Relaxed surfaces of CaTi2N3 (P-3m1)

Miller indices refer to the conventional cell with roughly a = 3.1 Å, c = 7.6 Å. A slab's termination, or an adsorbate's site, needn't be the most stable one. Unless it was free, the lattice is the bulk crystal's, which may come from another functional.

A (10-12) slab (5 Ca, 15 N and 10 Ti atoms), relaxed in r2SCAN:
30
Lattice="3.0698 0 0 0 9.5277 0 0 0 24.1792" pbc="T T F"
N 1.535 4.655 7.54
Ca 0 6.639 7.464
N 1.535 1.781 7.763
Ti 0 3.355 7.799
N 1.535 8.473 7.784
Ti 0 0.307 7.939
N 0 3.276 9.726
N 0 0.323 9.894
Ti 1.535 1.834 9.919
Ca 1.535 5.154 9.876
Ti 1.535 8.284 9.95
N 0 6.933 9.962
N 1.535 1.77 11.944
Ti 0 0.327 12.033
Ca 0 3.593 12.09
Ti 0 6.859 12.146
N 1.535 8.357 12.09
N 1.535 5.417 12.235
N 0 0.254 14.217
Ti 1.535 8.43 14.229
Ca 1.535 2.033 14.303
Ti 1.535 5.353 14.26
N 0 6.864 14.285
N 0 3.911 14.453
Ti 0 6.88 16.24
Ti 0 3.831 16.38
N 1.535 5.405 16.416
N 1.535 8.242 16.396
N 1.535 2.531 16.64
Ca 0 0.548 16.715

A (10-11) slab (10 Ca, 30 N and 20 Ti atoms), relaxed in r2SCAN:
60
Lattice="6.1395 0 0 1.5349 8.3411 0 0 0 27.6193" pbc="T T F"
Ca 1.548 7.824 7.098
N 3.014 6.284 7.83
N 6.2 6.303 7.838
Ti 4.62 5.273 8.423
Ti 1.532 5.153 8.507
N 3.07 3.683 8.868
N 6.131 3.73 8.878
N 6.147 0.98 9.27
Ti 1.544 2.349 9.415
Ti 4.594 2.397 9.402
N 3.065 1.074 9.695
Ca 3.094 7.604 9.85
Ca 6.117 7.622 9.846
N 4.604 5.735 10.31
N 1.54 5.716 10.353
Ti 3.076 4.395 10.933
Ti 6.133 4.384 10.933
N 1.523 2.911 11.296
N 4.614 2.923 11.294
Ti 3.073 1.442 11.796
Ti 6.135 1.451 11.871
N 1.526 0.126 12.172
N 4.614 0.129 12.16
Ca 1.533 6.689 12.529
Ca 4.607 6.693 12.526
N 3.069 4.858 12.878
N 6.139 4.867 12.88
Ti 1.533 3.501 13.376
Ti 4.606 3.498 13.358
N 3.067 2.054 13.801
N 6.142 2.051 13.818
Ti 1.537 0.603 14.243
Ti 4.603 0.606 14.261
N 1.535 7.588 14.741
N 4.605 7.579 14.739
Ca 3.072 5.757 15.091
Ca 6.137 5.753 15.093
N 1.543 3.978 15.447
N 4.595 3.976 15.459
Ti 3.074 2.653 15.748
Ti 6.136 2.663 15.824
N 1.547 1.194 16.323
N 4.595 1.182 16.326
Ti 1.528 8.051 16.687
Ti 4.611 8.061 16.686
N 3.064 6.73 17.266
N 6.141 6.711 17.309
Ca 1.511 4.842 17.77
Ca 4.627 4.824 17.773
N 6.145 3.031 17.925
Ti 4.615 1.708 18.217
Ti 1.526 1.756 18.205
N 3.062 3.125 18.349
N 3.079 0.375 18.741
N 6.139 0.421 18.751
Ti 3.073 7.293 19.112
Ti 6.125 7.173 19.196
N 4.545 6.143 19.782
N 1.591 6.162 19.79
Ca 3.057 4.622 20.521

A (10-13) slab (12 Ca, 36 N and 24 Ti atoms), relaxed in r2SCAN:
72
Lattice="6.1395 0 0 1.5349 11.2301 0 0 0 26.2497" pbc="T T F"
Ca 6.14 0.52 7.298
N 1.501 1.947 8.079
N 4.641 1.951 8.065
Ti 3.074 3.1 8.403
Ti 6.14 3.279 8.476
N 1.529 4.674 8.55
N 4.61 4.665 8.561
Ti 3.066 6.14 8.885
Ti 6.143 6.19 8.9
N 1.536 7.486 8.899
N 4.605 7.479 8.894
Ca 3.089 9.349 9.188
Ca 6.119 9.371 9.204
N 1.54 11.124 9.695
N 4.6 11.115 9.896
Ti 1.564 1.213 10.02
Ti 4.581 1.238 10.026
N 3.07 2.776 10.342
N 6.137 2.802 10.364
Ti 1.549 4.264 10.676
Ti 4.592 4.277 10.68
N 3.07 5.708 10.766
N 6.139 5.723 10.78
Ca 1.534 7.537 11.279
Ca 4.606 7.527 11.28
N 3.071 9.257 11.725
N 6.139 9.267 11.701
Ti 1.528 10.632 11.919
Ti 4.61 10.601 11.919
N 1.524 0.887 12.177
N 4.616 0.884 12.181
Ti 3.071 2.352 12.418
Ti 6.143 2.373 12.45
N 1.53 3.79 12.635
N 4.61 3.792 12.629
Ca 3.065 5.565 13.127
Ca 6.144 5.567 13.123
N 1.54 7.342 13.615
N 4.6 7.34 13.621
Ti 3.067 8.759 13.799
Ti 6.139 8.78 13.832
N 1.546 10.245 14.073
N 4.593 10.248 14.068
Ti 1.541 0.5 14.331
Ti 4.6 0.531 14.331
N 3.07 1.865 14.549
N 6.138 1.875 14.524
Ca 1.536 3.595 14.971
Ca 4.604 3.605 14.97
N 3.07 5.409 15.47
N 6.139 5.424 15.483
Ti 1.521 6.868 15.574
Ti 4.617 6.855 15.569
N 3.072 8.33 15.886
N 6.14 8.356 15.908
Ti 1.506 9.919 16.23
Ti 4.628 9.894 16.224
N 4.609 0.017 16.354
N 1.53 0.009 16.554
Ca 3.09 1.761 17.046
Ca 6.12 1.783 17.062
Ti 3.066 4.942 17.349
N 1.534 3.646 17.35
N 4.604 3.653 17.356
Ti 6.143 4.992 17.365
N 1.541 6.458 17.7
N 4.599 6.467 17.688
Ti 3.07 7.853 17.774
Ti 6.135 8.032 17.847
N 1.569 9.185 18.17
N 4.569 9.181 18.184
Ca 3.069 10.612 18.951
